Relaxed surfaces of CuAlSiTe4 (I-4)

Miller indices refer to the conventional cell with roughly a = 6.0 Å, c = 11.3 Å. A slab's termination, or an adsorbate's site, needn't be the most stable one. Unless it was free, the lattice is the bulk crystal's, which may come from another functional.

A (100) slab (4 Al, 4 Cu, 4 Si and 16 Te atoms), relaxed in r2SCAN+rVV10:
28
Lattice="6.0086 0 0 0 11.2771 0 0 0 26.3901" pbc="T T F"
Te 1.519 1.352 7.031
Te 4.267 4.314 7.172
Si 2.829 2.731 8.516
Cu 0.311 0.48 9.039
Al 5.549 5.159 9.193
Te 4.452 7.305 10.11
Te 1.478 9.799 10.094
Te 4.433 1.616 10.195
Te 1.561 4.107 10.325
Cu 3.085 5.716 11.605
Al 2.987 0.022 11.657
Si 0.023 8.51 11.729
Te 4.523 4.202 13.14
Te 1.429 1.474 13.229
Te 1.575 7.113 13.161
Te 4.49 9.84 13.25
Si 2.981 2.872 14.662
Al 0.017 5.661 14.733
Cu 5.928 0.078 14.785
Te 1.443 9.745 16.065
Te 4.579 7.254 16.195
Te 4.561 1.667 16.28
Te 1.526 4.161 16.296
Al 3.464 10.798 17.198
Cu 2.693 6.119 17.351
Si 0.176 8.37 17.874
Te 4.746 9.952 19.218
Te 1.486 6.99 19.359

A (110) slab (4 Al, 4 Cu, 4 Si and 16 Te atoms), relaxed in r2SCAN+rVV10 with the first 14 atoms held:
28
Lattice="7.0601 0 0 -1.9464 6.7865 0 0 0 29.2103" pbc="T T F"
Cu 0 0 11.42
Al 2.557 3.393 11.42
Te 5.054 4.22 11.379
Te 2.451 0.765 11.461
Te 5.84 0.868 13.506
Si -0.973 3.393 13.544
Te 1.386 4.327 13.583
Te 2.497 0.826 15.627
Al 0 0 15.669
Cu 2.557 3.393 15.669
Te 5.008 4.158 15.71
Si 3.53 0 17.793
Te 5.889 0.934 17.832
Te 1.336 4.261 17.755
Te 4.958 4.198 6.443
Te 2.515 0.82 7.172
Al -1.705 6.302 7.65
Cu 3.011 3.333 7.694
Si 3.58 0.003 9.313
Te 5.929 0.979 9.31
Te 1.319 4.265 9.261
Al 2.691 3.49 19.882
Te 5.135 4.453 19.92
Te 2.52 0.858 19.964
Cu -0.031 0.516 20.184
Si -0.564 2.812 21.293
Te 1.44 4.029 22.096
Te 5.702 0.828 22.343

A (001) slab (6 Al, 6 Cu, 6 Si and 24 Te atoms), relaxed in r2SCAN+rVV10 with the first 24 atoms held:
42
Lattice="6.0086 0 0 0 12.0172 0 0 0 31.1756" pbc="T T F"
Te 1.559 1.5 11.446
Te 4.45 4.508 11.446
Te 1.559 7.509 11.446
Te 4.45 10.517 11.446
Si 0 3.004 12.769
Si 0 9.013 12.769
Te 4.504 1.446 14.091
Te 1.504 4.563 14.091
Te 4.504 7.454 14.091
Te 1.504 10.571 14.091
Cu 0 0 15.588
Al 3.004 3.004 15.588
Cu 0 6.009 15.588
Al 3.004 9.013 15.588
Te 1.446 1.504 17.085
Te 4.563 4.504 17.085
Te 1.446 7.513 17.085
Te 4.563 10.513 17.085
Si 3.004 0 18.407
Si 3.004 6.009 18.407
Te 4.508 1.559 19.729
Te 1.5 4.45 19.729
Te 4.508 7.567 19.729
Te 1.5 10.459 19.729
Si 2.289 1.333 8.132
Te 4.81 1.735 8.335
Te 2.02 4.97 8.438
Te 4.01 7.063 8.445
Te 1.824 10.773 8.492
Cu 3.019 2.942 9.866
Al 0.001 6.009 9.912
Cu 3.079 8.947 9.942
Al 0.001 11.975 9.894
Al 0.017 0.071 21.286
Cu 3.024 3.019 21.256
Al 0.026 5.946 21.28
Cu 3.075 9.074 21.272
Te 1.099 2.052 22.729
Te 4.946 3.979 22.735
Te 1.181 7.808 22.701
Te 4.301 10.799 22.838
Si 4.593 8.254 22.987

A (110) slab (6 Al, 6 Cu, 6 Si and 24 Te atoms), relaxed in r2SCAN+rVV10 with the first 14 atoms held:
42
Lattice="7.0601 0 0 -1.9464 6.7865 0 0 0 37.7078" pbc="T T F"
Te 2.497 0.826 15.627
Al 0 0 15.669
Cu 2.557 3.393 15.669
Te 5.008 4.158 15.71
Si 3.53 0 17.793
Te 5.889 0.934 17.832
Te 1.336 4.261 17.755
Cu 0 0 19.917
Al 2.557 3.393 19.917
Te 5.054 4.22 19.876
Te 2.451 0.765 19.959
Te 5.84 0.868 22.003
Si -0.973 3.393 22.042
Te 1.386 4.327 22.08
Te 4.966 4.191 6.447
Te 2.53 0.817 7.176
Al -1.693 6.296 7.648
Cu 3.015 3.331 7.698
Si 3.599 0.002 9.314
Te 5.946 0.987 9.296
Te 1.319 4.264 9.261
Cu 0.029 0.015 11.396
Al 2.533 3.382 11.43
Te 5.032 4.224 11.374
Te 2.49 0.756 11.476
Te 5.859 0.868 13.492
Si 6.081 3.398 13.539
Te 1.379 4.329 13.592
Te 2.482 0.828 24.108
Cu 2.57 3.393 24.154
Te 5.021 4.15 24.216
Al 5.104 6.782 24.174
Te 1.356 4.244 26.24
Te 5.854 0.905 26.346
Si 1.545 6.768 26.275
Te 2.493 0.846 28.45
Al 2.693 3.479 28.379
Te 5.137 4.439 28.416
Cu -0.05 0.499 28.693
Si -0.567 2.797 29.793
Te 1.441 4.012 30.592
Te 5.68 0.824 30.848
